Relaxed point defects in Ca2GaSe4 (P21/c)

Each is one defect in a periodic cell, named by the atoms that it adds and removes. Nearby atoms may have rearranged, and its site needn't be the most stable one. Unless it was free, the lattice is the bulk crystal's, which may come from another functional.

One Ca vacancy (Ca31Ga16Se64, charge -2), loosely relaxed in r2SCAN+rVV10:
111
Lattice="0 -11.8541 0 -12.449 0 0.0115 5.0983 0 -18.8845" pbc="T T T"
Se 0.078 -7.429 -18.532
Se 0.074 -1.5 -18.529
Se 3.409 -10.446 -18.387
Se 3.413 -4.512 -18.381
Ca 3.13 -7.502 -18.002
Ca 3.135 -1.508 -17.977
Ca 0.348 -10.42 -17.87
Ca 0.364 -4.49 -17.864
Ga -3.169 -9.897 -17.011
Ga -5.511 -6.922 -16.999
Ga -3.105 -3.891 -17.045
Se -3.179 -7.486 -16.857
Ga -5.544 -0.957 -16.939
Se -3.183 -1.511 -16.845
Se -5.363 -4.543 -16.589
Se -5.435 -10.444 -16.466
Se -7.456 -7.476 -15.854
Se -7.45 -1.711 -15.826
Se 1.739 -8.581 -15.479
Se 1.698 -2.807 -15.488
Se 1.671 -0.409 -15.463
Se -1.491 -10.429 -15.395
Se 1.633 -6.184 -15.439
Se -1.53 -4.502 -15.391
Ca -8.046 -4.56 -15.276
Ca -0.936 -7.499 -14.848
Ca -0.939 -1.57 -14.816
Ca -3.886 -10.455 -13.603
Ca -3.83 -4.538 -13.554
Ca 3.354 -7.638 -13.188
Ca 3.354 -1.379 -13.234
Se -3.235 -7.466 -12.972
Se -3.261 -1.544 -12.965
Se -6.481 -5.751 -12.864
Se -6.427 -3.35 -12.871
Se -6.48 -11.627 -12.787
Se -6.43 -9.23 -12.784
Se 2.633 -10.446 -12.454
Se 2.717 -4.533 -12.46
Se 0.646 -7.501 -11.689
Se 0.631 -1.582 -11.741
Se -1.629 -10.412 -11.493
Se -1.601 -4.489 -11.502
Ga 0.712 -9.89 -11.255
Ga -1.645 -6.878 -11.314
Ga 0.749 -3.968 -11.32
Ga -1.658 -0.944 -11.32
Ca -5.122 -7.491 -10.455
Ca -5.12 -1.488 -10.449
Ca -7.849 -10.431 -10.327
Ca -7.866 -4.506 -10.297
Se -8.178 -1.551 -9.967
Se -8.202 -7.473 -9.944
Se -4.865 -4.461 -9.777
Se -4.842 -10.386 -9.715
Se -2.246 -7.383 -9.068
Se -2.242 -1.459 -9.073
Se 1.004 -10.318 -8.88
Se 1.05 -4.387 -8.94
Ca 0.754 -1.432 -8.65
Ca 0.763 -7.347 -8.628
Ca -2.036 -10.324 -8.406
Ca -2.021 -4.399 -8.432
Ga -7.861 -7.879 -7.612
Ga -7.858 -1.944 -7.629
Ga -5.444 -10.922 -7.505
Ga -5.449 -4.996 -7.549
Se -5.513 -7.379 -7.389
Se -5.511 -1.452 -7.378
Se -7.746 -10.266 -7.112
Se -7.744 -4.336 -7.131
Se -9.824 -1.404 -6.472
Se -9.819 -7.328 -6.438
Se -0.675 -6.123 -6.004
Se -0.721 -2.64 -5.979
Se -0.68 -0.235 -5.956
Ca -10.5 -10.312 -5.934
Se -0.733 -8.528 -5.938
Ca -10.496 -4.361 -5.949
Se -3.934 -10.326 -5.782
Se -3.947 -4.397 -5.818
Ca -3.41 -7.325 -5.223
Ca -3.401 -1.414 -5.217
Ca -6.539 -10.293 -4.169
Ca -6.528 -4.352 -4.18
Se -6.013 -7.352 -3.6
Se -5.998 -1.436 -3.598
Se -9.216 -11.541 -3.476
Ca 0.578 -7.334 -3.474
Se -9.204 -5.569 -3.496
Ca 0.564 -1.406 -3.45
Se -9.258 -9.135 -3.437
Se -9.267 -3.164 -3.417
Se -0.092 -10.28 -2.992
Se -0.084 -4.353 -2.972
Se -2.182 -7.309 -2.324
Se -2.187 -1.377 -2.328
Se -4.408 -10.327 -2.033
Se -4.387 -4.404 -2.032
Ga -4.483 -7.947 -1.885
Ga -4.475 -2.023 -1.877
Ga -2.055 -10.832 -1.81
Ga -2.045 -4.917 -1.823
Ca -7.903 -7.37 -1.009
Ca -7.913 -1.419 -1.015
Ca -10.703 -4.371 -0.751
Ca -10.771 -10.305 -0.694
Se -10.964 -7.336 -0.499
Se -7.689 -10.349 -0.388
Se -7.655 -4.414 -0.405
Se -10.984 -1.403 -0.448

One Ca vacancy (Ca31Ga16Se64, charge -1, atomic moments summing to 0.6 μB), relaxed in r2SCAN+rVV10:
111
Lattice="0 -11.8541 0 -12.449 0 0.0115 5.0983 0 -18.8845" pbc="T T T"
Se 0.087 -7.435 -18.515
Se 0.086 -1.501 -18.508
Se 3.387 -10.451 -18.352
Se 3.429 -4.517 -18.335
Ca 3.125 -7.516 -17.953
Ca 0.345 -10.422 -17.897
Ca 0.372 -4.494 -17.857
Ca 3.133 -1.503 -17.928
Ga -3.129 -9.881 -17.036
Ga -5.482 -6.926 -16.995
Ga -3.103 -3.889 -17.047
Ga -5.507 -0.937 -16.964
Se -3.151 -7.473 -16.853
Se -3.163 -1.508 -16.845
Se -5.368 -4.539 -16.586
Se -5.399 -10.426 -16.529
Se -7.406 -7.513 -15.805
Se -7.391 -1.646 -15.766
Se 1.723 -2.829 -15.465
Se -1.464 -10.427 -15.407
Se 1.742 -8.572 -15.436
Se 1.653 -6.174 -15.42
Se -1.534 -4.499 -15.385
Se 1.694 -0.432 -15.414
Ca -8.023 -4.552 -15.256
Ca -0.937 -7.491 -14.835
Ca -0.94 -1.573 -14.824
Ca -3.844 -10.46 -13.645
Ca -3.845 -4.544 -13.568
Se -6.559 -11.61 -13.07
Ca 3.239 -7.561 -13.113
Ca 3.239 -1.465 -13.125
Se -6.512 -9.285 -13.023
Se -3.283 -1.53 -12.954
Se -3.268 -7.484 -12.95
Se -6.5 -5.746 -12.855
Se -6.441 -3.353 -12.873
Se 2.588 -10.449 -12.464
Se 2.686 -4.529 -12.415
Se 0.603 -1.585 -11.676
Se 0.611 -7.498 -11.635
Se -1.644 -10.399 -11.497
Se -1.628 -4.485 -11.501
Ga -1.678 -6.87 -11.293
Ga 0.715 -3.974 -11.267
Ga -1.682 -0.925 -11.303
Ga 0.694 -9.894 -11.229
Ca -5.071 -7.435 -10.411
Ca -5.068 -1.574 -10.42
Ca -7.917 -10.439 -10.345
Ca -7.834 -4.514 -10.312
Se -8.11 -7.499 -10.03
Se -8.103 -1.534 -10.049
Se -4.913 -10.409 -9.857
Se -4.842 -4.477 -9.775
Se -2.289 -1.451 -9.06
Se -2.294 -7.386 -9.05
Se 0.975 -10.323 -8.864
Se 1.003 -4.394 -8.901
Ca 0.68 -7.353 -8.573
Ca 0.679 -1.435 -8.596
Ca -2.062 -10.324 -8.418
Ca -2.039 -4.397 -8.402
Ga -7.856 -7.895 -7.669
Ga -7.848 -1.937 -7.685
Ga -5.465 -10.919 -7.599
Ga -5.462 -4.998 -7.545
Se -5.521 -7.381 -7.381
Se -5.511 -1.446 -7.395
Se -7.761 -10.28 -7.187
Se -7.757 -4.33 -7.192
Se -9.795 -7.322 -6.49
Se -9.803 -1.398 -6.515
Se -0.675 -6.122 -5.966
Ca -10.479 -4.357 -5.957
Se -0.721 -2.635 -5.955
Ca -10.492 -10.306 -5.945
Se -3.954 -10.317 -5.874
Se -0.729 -8.526 -5.916
Se -0.68 -0.23 -5.934
Se -3.958 -4.392 -5.822
Ca -3.406 -7.323 -5.205
Ca -3.399 -1.398 -5.202
Ca -6.524 -10.294 -4.189
Ca -6.514 -4.356 -4.156
Se -5.989 -7.35 -3.583
Se -5.975 -1.438 -3.576
Se -9.208 -11.534 -3.475
Se -9.245 -9.128 -3.472
Se -9.198 -5.571 -3.499
Ca 0.573 -7.331 -3.447
Se -9.257 -3.166 -3.436
Ca 0.56 -1.402 -3.432
Se -0.083 -10.278 -2.97
Se -0.079 -4.349 -2.949
Se -2.16 -7.305 -2.277
Se -2.169 -1.372 -2.292
Se -4.385 -10.327 -2.065
Se -4.37 -4.411 -2.015
Ga -4.457 -7.95 -1.868
Ga -4.448 -2.03 -1.854
Ga -2.04 -10.829 -1.783
Ga -2.027 -4.914 -1.785
Ca -7.878 -7.362 -1.012
Ca -7.887 -1.416 -1.014
Ca -10.67 -4.377 -0.764
Ca -10.717 -10.31 -0.728
Se -10.945 -7.342 -0.483
Se -7.651 -10.339 -0.408
Se -7.64 -4.41 -0.403
Se -10.971 -1.413 -0.443

One Ga vacancy (Ca32Ga15Se64, charge +1), relaxed in r2SCAN+rVV10:
111
Lattice="0 -11.8541 0 -12.449 0 0.0115 5.0983 0 -18.8845" pbc="T T T"
Se 0.177 -7.467 -18.481
Se 0.199 -1.54 -18.45
Se 3.594 -10.459 -18.41
Se 3.473 -4.511 -18.271
Ca 3.232 -7.483 -18.015
Ca 3.204 -1.553 -17.974
Ca 0.467 -10.446 -17.863
Ca 0.417 -4.536 -17.853
Ga -2.968 -9.836 -17.125
Ga -5.364 -0.976 -17.113
Ga -5.396 -6.957 -17.032
Ga -3.001 -3.928 -17.025
Se -3.047 -7.456 -16.893
Se -3.049 -1.543 -16.853
Se -5.254 -10.446 -16.688
Se -5.29 -4.563 -16.556
Se -7.318 -7.557 -15.83
Se -7.253 -1.543 -15.827
Ca -8.019 -10.45 -15.526
Se 1.798 -8.726 -15.455
Se -1.446 -10.443 -15.4
Se 1.745 -6.321 -15.426
Se 1.793 -0.281 -15.432
Ca -7.99 -4.532 -15.275
Se -1.455 -4.499 -15.32
Se 1.843 -2.68 -15.34
Ca -0.925 -7.515 -14.756
Ca -0.902 -1.561 -14.732
Ca -3.876 -10.445 -13.693
Ca -4.003 -4.546 -13.62
Se -6.651 -11.114 -13.012
Se -3.433 -7.493 -13.037
Ca 3.041 -7.459 -13.013
Se -3.484 -1.529 -13.011
Ca 3.193 -1.496 -12.93
Se -6.725 -5.798 -12.753
Se -6.623 -3.383 -12.8
Se 2.477 -4.528 -12.487
Se 2.515 -10.473 -12.345
Se -6.903 -8.823 -12.288
Se 0.366 -7.549 -11.79
Se 0.377 -1.59 -11.822
Se -1.807 -10.434 -11.483
Se -1.865 -4.51 -11.469
Ga 0.486 -3.967 -11.372
Ga 0.523 -9.94 -11.288
Ga -1.893 -6.899 -11.333
Ga -1.904 -0.965 -11.325
Ca -5.111 -7.564 -10.392
Ca -5.218 -1.62 -10.364
Ca -8.195 -4.517 -10.182
Ca -8.139 -10.265 -10.028
Se -8.227 -1.456 -9.967
Se -4.965 -10.527 -9.799
Se -5.095 -4.635 -9.711
Se -8.753 -7.374 -9.431
Se -2.405 -7.448 -9.055
Se -2.389 -1.526 -9.073
Se 0.972 -4.334 -9.041
Se 0.886 -10.326 -8.916
Ca 0.586 -7.299 -8.737
Ca 0.614 -1.434 -8.633
Ca -2.116 -10.411 -8.429
Ca -2.186 -4.438 -8.417
Ga -7.91 -1.9 -7.612
Ga -5.331 -10.92 -7.494
Ga -5.729 -5.187 -7.51
Se -5.572 -7.701 -7.382
Se -5.603 -1.416 -7.267
Se -9.55 -7.265 -7.142
Se -7.87 -4.268 -7.077
Se -7.175 -9.48 -6.87
Se -9.85 -1.215 -6.507
Ca -10.398 -10.044 -6.132
Se -0.621 -6.076 -6.126
Ca -10.556 -4.413 -6.061
Se -0.767 -2.803 -6.027
Se -0.717 -0.404 -5.987
Se -0.591 -8.467 -5.865
Se -4.065 -4.619 -5.918
Se -3.712 -10.433 -5.8
Ca -3.307 -7.437 -5.216
Ca -3.374 -1.528 -5.193
Ca -6.266 -10.304 -4.074
Ca -6.477 -4.403 -4.106
Se -9.052 -11.225 -3.822
Se -9.153 -5.724 -3.682
Se -5.84 -7.399 -3.552
Ca 0.682 -1.45 -3.591
Se -9.218 -3.319 -3.536
Se -5.91 -1.464 -3.492
Se -9.262 -8.859 -3.433
Ca 0.594 -7.292 -3.412
Se -0.005 -10.335 -3.099
Se -0.001 -4.364 -2.922
Se -2.043 -1.44 -2.259
Se -2.052 -7.322 -2.218
Se -4.229 -10.368 -1.982
Se -4.269 -4.433 -2.017
Ga -1.899 -10.901 -1.864
Ga -4.334 -7.975 -1.822
Ga -4.337 -2.057 -1.806
Ga -1.932 -4.922 -1.746
Ca -7.772 -7.375 -1.069
Ca -7.71 -1.461 -0.981
Ca -10.552 -10.262 -0.92
Ca -10.542 -4.361 -0.809
Se -10.75 -1.385 -0.605
Se -7.522 -10.361 -0.492
Se -10.847 -7.314 -0.504
Se -7.551 -4.439 -0.405

One Ga vacancy (Ca32Ga15Se64, charge -1), loosely relaxed in r2SCAN+rVV10:
111
Lattice="0 -11.8541 0 -12.449 0 0.0115 5.0983 0 -18.8845" pbc="T T T"
Se 0.061 -7.481 -18.498
Se 0.065 -1.53 -18.459
Se 3.275 -10.427 -18.359
Se 3.284 -4.504 -18.22
Ca 2.991 -7.47 -17.971
Ca 3.017 -1.532 -17.966
Ca 0.278 -10.447 -17.88
Ca 0.291 -4.527 -17.869
Ga -5.478 -6.922 -17.124
Ga -5.493 -0.988 -17.11
Ga -3.125 -9.834 -17.035
Ga -3.076 -3.893 -17.045
Se -5.438 -10.444 -16.816
Se -3.152 -7.446 -16.848
Se -3.161 -1.515 -16.841
Se -5.362 -4.536 -16.67
Se -7.439 -7.443 -15.96
Se -7.428 -1.604 -15.936
Ca -8.033 -10.426 -15.432
Se 1.742 -8.737 -15.366
Se -1.485 -4.485 -15.379
Se 1.695 -0.251 -15.364
Se -1.605 -10.428 -15.33
Se 1.68 -6.337 -15.294
Ca -8.012 -4.51 -15.273
Se 1.752 -2.652 -15.296
Ca -0.958 -1.513 -14.76
Ca -0.969 -7.545 -14.749
Ca -3.848 -4.519 -13.555
Ca -3.926 -10.406 -13.177
Se -6.624 -11.609 -13.094
Se -6.603 -9.201 -13.132
Se -3.289 -7.438 -12.951
Se -3.296 -1.543 -12.955
Ca 3.249 -7.521 -12.889
Se -6.523 -5.714 -12.884
Se -6.471 -3.306 -12.913
Ca 3.275 -1.477 -12.934
Se 2.691 -4.52 -12.407
Se 2.718 -10.448 -12.23
Se 0.608 -1.593 -11.664
Se -1.51 -10.433 -11.57
Se 0.6 -7.506 -11.588
Se -1.625 -4.491 -11.513
Ga -1.7 -6.873 -11.28
Ga 0.71 -3.98 -11.267
Ga -1.684 -0.946 -11.316
Ga 0.759 -9.896 -11.116
Ca -5.083 -7.499 -10.402
Ca -5.038 -1.456 -10.417
Ca -7.622 -10.409 -10.228
Se -4.751 -10.397 -10.217
Ca -7.834 -4.47 -10.237
Se -7.997 -1.508 -9.967
Se -8.07 -7.438 -9.937
Se -4.864 -4.463 -9.756
Se -2.334 -7.366 -9.058
Se -2.282 -1.483 -9.088
Se 1.007 -4.407 -8.917
Se 0.728 -10.315 -8.754
Ca -2.338 -10.354 -8.599
Ca 0.629 -1.434 -8.58
Ca 0.601 -7.364 -8.52
Ca -2.078 -4.404 -8.439
Ga -7.892 -8.016 -7.589
Ga -7.794 -1.572 -7.573
Ga -5.484 -5.074 -7.54
Se -5.518 -7.462 -7.303
Se -5.361 -1.195 -7.278
Se -7.886 -10.364 -7.215
Se -7.634 -4.098 -7.095
Se -9.836 -7.244 -6.472
Se -9.865 -1.392 -6.492
Se -4.393 -11.039 -6.41
Ca -10.504 -10.306 -6.004
Se -0.734 -6.128 -6.001
Ca -10.396 -4.339 -6.025
Se -0.688 -2.696 -6.016
Se -0.943 -8.531 -5.873
Se -3.961 -4.364 -5.849
Se -0.717 -0.291 -5.839
Ca -3.414 -7.072 -5.065
Ca -3.327 -1.562 -5.097
Ca -6.557 -10.357 -4.456
Ca -6.506 -4.333 -4.182
Se -9.196 -9.136 -3.551
Se -5.957 -7.377 -3.561
Se -9.151 -11.54 -3.477
Ca 0.595 -7.322 -3.534
Se -9.161 -5.551 -3.547
Se -5.943 -1.465 -3.517
Ca 0.609 -1.447 -3.482
Se -9.225 -3.152 -3.44
Se -0.076 -10.285 -2.991
Se -0.081 -4.374 -2.894
Se -4.339 -10.342 -2.247
Se -2.116 -7.307 -2.19
Se -2.108 -1.416 -2.185
Se -4.337 -4.426 -2.023
Ga -4.424 -7.995 -1.856
Ga -2.028 -10.851 -1.829
Ga -4.42 -2.046 -1.808
Ga -2.003 -4.914 -1.688
Ca -7.813 -7.37 -1.042
Ca -7.825 -1.416 -1.027
Ca -10.511 -10.333 -0.945
Ca -10.516 -4.39 -0.87
Se -10.816 -7.353 -0.604
Se -10.864 -1.442 -0.574
Se -7.553 -10.335 -0.388
Se -7.561 -4.418 -0.399

One Ga vacancy (Ca32Ga15Se64, charge -3), relaxed in r2SCAN+rVV10:
111
Lattice="0 -11.8541 0 -12.449 0 0.0115 5.0983 0 -18.8845" pbc="T T T"
Se 0.12 -7.479 -18.524
Se 0.126 -1.561 -18.499
Se 3.349 -10.444 -18.366
Se 3.296 -4.526 -18.213
Ca 3.031 -7.503 -17.976
Ca 3.028 -1.535 -18.006
Ca 0.338 -10.455 -17.894
Ca 0.328 -4.55 -17.845
Ga -5.422 -0.977 -17.202
Ga -5.417 -6.926 -17.109
Ga -3.087 -9.844 -16.994
Ga -3.019 -3.873 -17.011
Se -5.409 -10.44 -16.863
Se -3.089 -7.456 -16.809
Se -3.098 -1.502 -16.804
Se -5.307 -4.536 -16.654
Se -7.368 -1.595 -16.057
Se -7.394 -7.453 -15.967
Ca -8.017 -10.493 -15.516
Se 1.75 -8.773 -15.401
Se 1.706 -0.237 -15.394
Se 1.682 -6.374 -15.297
Ca -8.012 -4.484 -15.348
Se -1.479 -4.476 -15.301
Se 1.779 -2.632 -15.275
Se -1.632 -10.434 -15.231
Ca -0.967 -7.567 -14.646
Ca -0.957 -1.5 -14.634
Ca -3.931 -4.48 -13.538
Se -6.713 -9.258 -13.229
Ca -4.017 -10.426 -13.134
Se -6.73 -11.654 -13.016
Se -6.624 -5.67 -12.962
Se -6.582 -3.268 -12.96
Ca 3.166 -7.538 -12.896
Se -3.385 -7.423 -12.928
Se -3.395 -1.535 -12.882
Ca 3.183 -1.492 -12.85
Se 2.564 -4.526 -12.464
Se 2.594 -10.446 -12.21
Se 0.475 -1.57 -11.673
Se 0.477 -7.519 -11.62
Se -1.624 -10.42 -11.487
Se -1.715 -4.477 -11.479
Ga 0.625 -3.96 -11.267
Ga -1.809 -6.851 -11.24
Ga -1.815 -0.928 -11.223
Ga 0.656 -9.905 -11.061
Ca -5.192 -7.461 -10.406
Ca -7.734 -10.44 -10.251
Ca -7.944 -4.472 -10.292
Se -4.843 -10.341 -10.201
Se -8.185 -7.426 -10.056
Ca -5.188 -1.403 -10.137
Se -8.233 -1.556 -9.937
Se -4.958 -4.427 -9.824
Se -2.426 -7.323 -9.005
Se -2.366 -1.464 -8.983
Se 0.96 -4.376 -8.942
Se 0.624 -10.291 -8.705
Ca -2.479 -10.313 -8.466
Ca 0.502 -7.327 -8.487
Ca 0.604 -1.413 -8.493
Ca -2.113 -4.378 -8.377
Ga -8.001 -7.962 -7.685
Ga -5.532 -5.034 -7.596
Ga -7.806 -1.896 -7.542
Se -5.645 -7.416 -7.397
Se -7.937 -10.281 -7.341
Se -7.79 -4.318 -7.173
Se -5.66 -1.046 -7.228
Se -9.901 -7.225 -6.526
Se -9.85 -1.409 -6.439
Ca -10.465 -10.226 -5.985
Se -0.653 -5.943 -5.966
Ca -10.472 -4.366 -5.975
Se -0.694 -2.792 -5.956
Se -0.765 -8.356 -5.857
Se -3.971 -4.425 -5.921
Se -0.717 -0.38 -5.879
Se -3.6 -10.294 -5.792
Ca -3.424 -1.39 -5.408
Ca -3.432 -7.423 -5.315
Ca -6.278 -10.599 -4.925
Ca -6.406 -4.436 -4.243
Se -8.97 -11.411 -3.598
Se -5.863 -7.42 -3.594
Se -5.848 -1.531 -3.557
Se -9.143 -9.022 -3.47
Ca 0.647 -7.315 -3.499
Se -9.056 -5.64 -3.464
Se -9.121 -3.242 -3.521
Ca 0.678 -1.456 -3.538
Se -0.016 -10.312 -2.99
Se 0.016 -4.379 -2.809
Se -2.031 -7.364 -2.157
Se -2.024 -1.431 -2.201
Se -4.344 -10.405 -2.077
Se -4.273 -4.47 -2.037
Ga -2.002 -10.869 -1.859
Ga -4.351 -8.034 -1.893
Ga -4.309 -2.095 -1.856
Ga -1.947 -4.975 -1.698
Ca -7.703 -7.392 -1.065
Ca -7.67 -1.402 -1.065
Ca -10.398 -10.312 -1.013
Ca -10.365 -4.413 -0.889
Se -10.646 -1.44 -0.671
Se -10.72 -7.355 -0.574
Se -7.47 -4.418 -0.351
Se -7.489 -10.347 -0.335

One Ga vacancy (Ca32Ga15Se64, charge -2, atomic moments summing to 0.6 μB), relaxed in r2SCAN+rVV10:
111
Lattice="0 -11.8541 0 -12.449 0 0.0115 5.0983 0 -18.8845" pbc="T T T"
Se 0.11 -7.486 -18.524
Se 0.11 -1.564 -18.486
Se 3.347 -10.447 -18.373
Se 3.294 -4.519 -18.203
Ca 3.037 -7.5 -17.95
Ca 3.019 -1.538 -18.007
Ca 0.327 -10.458 -17.883
Ca 0.319 -4.553 -17.861
Ga -5.452 -0.985 -17.19
Ga -5.433 -6.929 -17.092
Ga -3.111 -9.854 -17.009
Ga -3.037 -3.881 -17.024
Se -5.431 -10.446 -16.866
Se -3.106 -7.461 -16.828
Se -3.125 -1.507 -16.817
Se -5.326 -4.537 -16.656
Se -7.392 -1.598 -16.036
Se -7.397 -7.45 -15.92
Ca -8.033 -10.513 -15.499
Se 1.743 -8.794 -15.402
Se 1.702 -0.229 -15.406
Se -1.639 -10.436 -15.258
Se 1.676 -6.392 -15.285
Ca -8.012 -4.474 -15.324
Se -1.479 -4.476 -15.329
Se 1.771 -2.627 -15.239
Ca -0.976 -7.57 -14.692
Ca -0.956 -1.495 -14.68
Ca -3.907 -4.471 -13.531
Se -6.682 -9.275 -13.268
Ca -3.988 -10.42 -13.138
Se -6.697 -11.673 -12.962
Ca 3.193 -7.554 -12.909
Se -3.359 -7.418 -12.941
Se -6.599 -5.649 -12.94
Se -6.561 -3.243 -12.938
Se -3.354 -1.528 -12.898
Ca 3.205 -1.483 -12.861
Se 2.581 -4.53 -12.456
Se 2.642 -10.45 -12.214
Se 0.518 -7.514 -11.595
Se 0.521 -1.571 -11.646
Se -1.573 -10.421 -11.51
Se -1.693 -4.48 -11.488
Ga -1.775 -6.859 -11.257
Ga 0.642 -3.962 -11.262
Ga -1.766 -0.931 -11.242
Ga 0.706 -9.903 -11.071
Ca -5.176 -7.447 -10.446
Ca -7.92 -4.464 -10.295
Ca -5.164 -1.392 -10.292
Ca -7.716 -10.44 -10.2
Se -4.825 -10.324 -10.203
Se -8.165 -7.44 -10.05
Se -8.2 -1.536 -9.92
Se -4.939 -4.395 -9.83
Se -2.414 -7.326 -9.02
Se -2.355 -1.453 -9.009
Se 0.973 -4.39 -8.928
Se 0.686 -10.308 -8.714
Ca -2.421 -10.317 -8.546
Ca 0.517 -7.344 -8.512
Ca 0.612 -1.423 -8.508
Ca -2.11 -4.368 -8.416
Ga -7.983 -7.969 -7.683
Ga -5.518 -4.993 -7.608
Ga -7.808 -1.811 -7.537
Se -5.642 -7.367 -7.431
Se -5.559 -1.084 -7.281
Se -7.84 -10.284 -7.248
Se -7.748 -4.24 -7.125
Se -9.889 -7.223 -6.534
Se -9.849 -1.393 -6.427
Se -3.843 -10.41 -5.977
Ca -10.422 -10.256 -5.993
Se -0.723 -6.054 -5.962
Ca -10.474 -4.365 -5.981
Se -0.716 -2.781 -5.975
Se -0.78 -8.454 -5.86
Se -3.967 -4.398 -5.918
Se -0.695 -0.382 -5.863
Ca -3.478 -7.387 -5.397
Ca -3.418 -1.411 -5.317
Ca -6.377 -10.352 -4.581
Ca -6.428 -4.412 -4.221
Se -9.02 -11.438 -3.566
Se -5.845 -7.404 -3.606
Se -9.126 -9.039 -3.476
Ca 0.633 -7.326 -3.496
Se -9.08 -5.657 -3.454
Se -9.144 -3.258 -3.531
Se -5.891 -1.499 -3.543
Ca 0.657 -1.482 -3.512
Se -0.023 -10.324 -3.013
Se -0.008 -4.39 -2.832
Se -2.057 -1.439 -2.214
Se -4.328 -10.387 -2.107
Se -2.023 -7.363 -2.133
Se -4.284 -4.466 -2.038
Ga -1.99 -10.882 -1.851
Ga -4.332 -8.015 -1.886
Ga -4.354 -2.091 -1.848
Ga -1.957 -4.975 -1.688
Ca -10.436 -10.329 -0.992
Ca -7.742 -7.393 -1.041
Ca -7.715 -1.417 -1.04
Ca -10.413 -4.427 -0.868
Se -10.703 -1.457 -0.66
Se -10.774 -7.37 -0.556
Se -7.504 -10.353 -0.351
Se -7.498 -4.423 -0.369

One Se vacancy (Ca32Ga16Se63, charge +2), loosely relaxed in r2SCAN+rVV10:
111
Lattice="0 -11.8541 0 -12.449 0 0.0115 5.0983 0 -18.8845" pbc="T T T"
Se 0.273 -7.415 -18.568
Se 3.653 -10.534 -18.456
Ca 3.366 -7.547 -18.459
Se 0.172 -1.504 -18.502
Se 3.457 -4.587 -18.328
Ca 3.179 -1.586 -18.097
Ca 0.531 -10.406 -17.879
Ca 0.405 -4.483 -17.871
Ga -4.928 -6.778 -17.208
Ga -5.406 -0.957 -17.056
Ga -2.912 -9.895 -17.015
Se -2.766 -7.47 -16.893
Ga -3.004 -3.871 -16.919
Se -3.087 -1.493 -16.759
Se -5.246 -10.4 -16.549
Se -5.349 -4.628 -16.411
Se 2.506 -8.64 -16.026
Se -7.343 -1.621 -15.92
Se 1.773 -2.689 -15.41
Se 1.793 -0.298 -15.448
Ca -7.99 -10.68 -15.304
Se -1.34 -10.358 -15.301
Se -1.423 -4.485 -15.269
Ca -8.202 -4.383 -15.274
Se 1.955 -6.476 -15.123
Ca -0.822 -7.437 -14.56
Ca -0.883 -1.517 -14.64
Ca -3.908 -10.42 -13.577
Ca -3.919 -4.521 -13.49
Se -6.594 -9.124 -13.047
Se -3.358 -7.441 -12.999
Se -6.697 -5.84 -12.99
Se -6.626 -3.436 -12.97
Se -3.425 -1.515 -12.958
Se -6.643 -11.526 -12.885
Ca 3.12 -1.506 -12.906
Ca 3.202 -7.498 -12.71
Se 2.492 -4.52 -12.467
Se 2.511 -10.398 -12.446
Se 0.435 -7.513 -11.682
Se 0.425 -1.554 -11.732
Se -1.776 -10.406 -11.457
Se -1.765 -4.474 -11.438
Ga -1.849 -6.856 -11.255
Ga 0.565 -3.94 -11.264
Ga -1.87 -0.93 -11.26
Ga 0.561 -9.912 -11.237
Ca -5.272 -7.465 -10.468
Ca -5.224 -1.523 -10.384
Ca -8.058 -4.504 -10.267
Ca -8.08 -10.442 -10.205
Se -8.308 -1.546 -9.961
Se -8.316 -7.472 -9.901
Se -5.033 -4.476 -9.877
Se -5.042 -10.394 -9.841
Se -2.425 -7.379 -9.034
Se -2.389 -1.447 -9.015
Se 0.946 -10.325 -8.896
Se 0.986 -4.368 -8.938
Ca 0.632 -7.344 -8.608
Ca 0.635 -1.424 -8.561
Ca -2.145 -10.313 -8.412
Ca -2.129 -4.387 -8.412
Ga -5.553 -10.896 -7.58
Ga -5.551 -4.983 -7.617
Ga -7.948 -1.968 -7.59
Ga -7.951 -7.878 -7.543
Se -5.618 -7.362 -7.417
Se -5.626 -1.427 -7.382
Se -7.842 -4.359 -7.15
Se -7.84 -10.263 -7.091
Se -9.934 -7.312 -6.436
Se -9.88 -1.396 -6.384
Se -0.741 -6.102 -6.054
Se -0.799 -8.505 -6.002
Se -0.781 -2.647 -5.98
Ca -10.57 -10.288 -5.898
Se -3.982 -10.33 -5.897
Ca -10.56 -4.372 -5.948
Se -4.012 -4.385 -5.913
Se -0.74 -0.247 -5.939
Ca -3.442 -7.312 -5.36
Ca -3.453 -1.419 -5.281
Ca -6.464 -10.289 -4.188
Ca -6.494 -4.401 -4.213
Ca 0.674 -7.322 -3.671
Se -5.883 -7.379 -3.601
Se -5.974 -1.441 -3.559
Se -9.121 -11.401 -3.503
Se -9.177 -3.322 -3.492
Ca 0.65 -1.417 -3.546
Se -9.205 -9.006 -3.262
Se -9.172 -5.718 -3.234
Se 0.004 -10.256 -3.028
Se -0.017 -4.353 -2.953
Se -2.067 -7.256 -2.485
Se -2.103 -1.43 -2.345
Se -4.283 -10.353 -2.047
Se -4.357 -4.404 -2.031
Ga -1.954 -10.9 -1.917
Ga -4.304 -7.971 -1.934
Ga -2.015 -4.886 -1.855
Ga -4.413 -2.014 -1.873
Ca -7.576 -7.382 -1.082
Ca -7.773 -1.452 -1
Ca -10.576 -10.329 -0.818
Ca -10.622 -4.376 -0.786
Se -10.814 -1.422 -0.525
Se -7.514 -10.395 -0.37
Se -7.631 -4.434 -0.275
Se -11.169 -7.403 -0.211
